Relaxed structures: Fm-3m Ag(110) on I4/mmm Ca4P2O(110)

8 cells of Ag(110) on 2 of Ca4P2O(110), with [001] along [1-1-1]; the film is strained by +4.3% and −3.3% in the plane and +0.3% along its normal. The learned potential PET-MAD placed the film on the substrate, for up to three pairs of terminations. DFT then relaxed up to 6 Å on each side of the interface, with the rest of the substrate held and the rest of the film rigid, and the same atoms of each slab alone.

The interface (Ag64Ca48O12P24), relaxed in r2SCAN+rVV10:
148
Lattice="3.1699 7.5041 0 -9.5097 7.5041 0 0 0 43.2" pbc="T T F"
Ca -8.337 7.503 6.734
Ca -1.997 7.503 6.734
O -6.477 7.495 7.933
O -0.137 7.495 7.933
P 0.123 2.134 8.188
Ca -3.102 2.547 8.248
Ca -6.265 4.957 8.248
Ca 0.074 4.957 8.248
P -3.046 5.366 8.194
P -3.047 9.638 8.188
Ca -6.272 10.051 8.248
P -6.216 12.87 8.194
Ca -4.618 7.503 9.359
Ca 1.722 7.503 9.359
Ca -7.806 7.5 9.75
Ca -1.466 7.5 9.75
Ca -0.019 2.568 11.218
Ca -3.19 4.932 11.221
P -6.295 5.453 11.22
P 0.045 5.453 11.22
O -3.181 7.505 11.176
O 3.159 7.505 11.176
P -6.296 9.553 11.216
P 0.044 9.553 11.216
Ca -3.189 10.072 11.218
Ca -6.36 12.437 11.221
Ca -7.925 7.504 12.758
Ca -4.755 7.504 12.758
Ca -1.585 7.504 12.758
Ca 1.585 7.504 12.758
P 0 2.041 14.343
Ca -3.17 2.6 14.343
Ca 0 4.904 14.343
P -3.17 5.463 14.343
O -6.34 7.504 14.343
O 0 7.504 14.343
P -3.17 9.545 14.343
Ca -6.34 10.104 14.343
Ca -3.17 12.408 14.343
P -6.34 12.967 14.343
Ca -7.925 7.504 15.928
Ca -4.755 7.504 15.928
Ca -1.585 7.504 15.928
Ca 1.585 7.504 15.928
O 0 0 17.513
Ca 0 2.6 17.513
Ca -3.17 4.904 17.513
P -6.34 5.463 17.513
P 0 5.463 17.513
O -3.17 7.504 17.513
P -6.34 9.545 17.513
P 0 9.545 17.513
Ca -3.17 10.104 17.513
Ca -6.34 12.408 17.513
Ca -7.925 7.504 19.098
Ca -4.755 7.504 19.098
Ca -1.585 7.504 19.098
Ca 1.585 7.504 19.098
Ca -3.214 2.559 20.608
P -3.136 5.446 20.608
P -3.13 9.536 20.62
Ca -6.372 10.099 20.611
Ca -3.206 12.39 20.552
P 0.041 2.038 20.689
Ca 0.008 4.906 20.653
O 0 7.498 20.708
O -6.356 7.609 20.671
P -6.304 12.984 20.654
Ca -4.654 7.536 22.103
Ca 1.685 7.549 22.199
Ca -7.799 7.499 22.429
Ca -1.468 7.41 22.493
P -6.178 5.379 23.395
Ca -3.213 4.973 23.532
Ca -3.124 10.008 23.605
P 0.181 5.332 23.689
P -0.088 9.534 23.691
Ca -6.25 12.536 23.666
Ca 0.366 2.464 23.765
O -3.286 7.391 23.8
P -6.192 9.658 23.779
O 3.122 7.503 23.927
Ca -4.953 7.437 25.266
Ca 1.328 7.484 25.365
Ag -2.01 3.005 25.509
Ag -3.52 12.489 25.686
Ag 0.09 4.634 26.182
Ag -6.824 10.72 26.202
Ag -1.378 9.169 26.294
Ag -8.339 7.19 26.429
Ag -2.692 5.407 26.676
Ag -4.094 10.02 26.685
Ag 0.308 2.118 27.57
Ag -5.047 4.056 27.754
Ag 2.088 5.762 27.786
Ag -0.637 6.883 27.856
Ag -6.32 8.572 27.895
Ag -3.451 7.704 27.963
Ag -4.815 12.366 28.004
Ag -2.388 2.964 28.084
Ag -0.158 4.441 29.184
Ag -6.981 10.92 29.24
Ag -5.719 6.283 29.274
Ag -8.508 7.303 29.259
Ag 1.456 8.117 29.268
Ag -1.37 9.146 29.298
Ag -2.964 5.356 29.417
Ag -4.197 10.038 29.423
Ag 0.385 2.1 30.69
Ag 1.996 5.8 30.724
Ag -0.774 6.755 30.739
Ag -1.994 11.451 30.724
Ag -2.357 2.988 30.811
Ag -3.541 7.71 30.796
Ag -6.371 8.613 30.768
Ag -4.766 12.424 30.773
Ag -0.196 4.416 32.208
Ag -2.97 5.354 32.208
Ag -5.743 6.292 32.208
Ag -8.517 7.23 32.208
Ag 1.389 8.168 32.208
Ag -1.385 9.106 32.208
Ag -4.158 10.044 32.208
Ag -6.932 10.982 32.208
Ag 0.405 2.072 33.637
Ag -2.368 3.01 33.637
Ag 1.99 5.824 33.637
Ag -0.783 6.762 33.637
Ag -3.557 7.7 33.637
Ag -6.331 8.638 33.637
Ag -1.972 11.452 33.637
Ag -4.746 12.39 33.637
Ag -0.192 4.417 35.133
Ag -2.966 5.355 35.133
Ag -5.74 6.293 35.133
Ag -8.513 7.231 35.133
Ag 1.393 8.169 35.133
Ag -1.381 9.107 35.133
Ag -4.155 10.045 35.133
Ag -6.928 10.983 35.133
Ag 0.401 2.071 36.467
Ag -2.373 3.009 36.467
Ag 1.986 5.823 36.467
Ag -0.788 6.761 36.467
Ag -3.561 7.699 36.467
Ag -6.335 8.637 36.467
Ag -1.976 11.451 36.467
Ag -4.75 12.389 36.467

The strained slab of Fm-3m Ag(110) alone (Ag64), relaxed in r2SCAN+rVV10:
64
Lattice="3.1699 7.5041 0 -9.5097 7.5041 0 0 0 23.04" pbc="T T F"
Ag -0.195 4.417 6.535
Ag -2.969 5.354 6.535
Ag -5.742 6.293 6.535
Ag -8.516 7.231 6.535
Ag 1.39 8.168 6.535
Ag -1.384 9.107 6.535
Ag -4.157 10.044 6.535
Ag -6.931 10.982 6.535
Ag 0.399 2.071 7.872
Ag -2.374 3.009 7.872
Ag 1.984 5.823 7.872
Ag -0.79 6.761 7.872
Ag -3.563 7.699 7.872
Ag -6.337 8.637 7.872
Ag -1.978 11.451 7.872
Ag -4.752 12.389 7.872
Ag -0.195 4.416 9.354
Ag -2.969 5.354 9.354
Ag -5.743 6.292 9.354
Ag -8.517 7.23 9.354
Ag 1.39 8.168 9.354
Ag -1.384 9.106 9.354
Ag -4.158 10.045 9.354
Ag -6.931 10.982 9.354
Ag 0.398 2.071 10.774
Ag -2.375 3.009 10.774
Ag 1.983 5.823 10.774
Ag -0.79 6.761 10.774
Ag -3.564 7.699 10.774
Ag -6.338 8.637 10.774
Ag -1.979 11.451 10.774
Ag -4.753 12.389 10.774
Ag -0.196 4.416 12.246
Ag -2.97 5.354 12.246
Ag -5.744 6.292 12.246
Ag -8.517 7.23 12.246
Ag 1.389 8.168 12.246
Ag -1.385 9.106 12.246
Ag -4.159 10.044 12.246
Ag -6.932 10.982 12.246
Ag 0.405 2.071 13.675
Ag -2.369 3.009 13.675
Ag 1.99 5.823 13.675
Ag -0.784 6.761 13.675
Ag -3.557 7.699 13.675
Ag -6.331 8.637 13.675
Ag -1.972 11.451 13.675
Ag -4.746 12.389 13.675
Ag -0.193 4.416 15.172
Ag -2.966 5.354 15.172
Ag -5.74 6.292 15.172
Ag -8.514 7.23 15.172
Ag 1.392 8.168 15.172
Ag -1.381 9.106 15.172
Ag -4.155 10.044 15.172
Ag -6.929 10.982 15.172
Ag 0.401 2.071 16.505
Ag -2.373 3.009 16.505
Ag 1.986 5.823 16.505
Ag -0.788 6.761 16.505
Ag -3.562 7.699 16.505
Ag -6.335 8.637 16.505
Ag -1.977 11.451 16.505
Ag -4.75 12.389 16.505
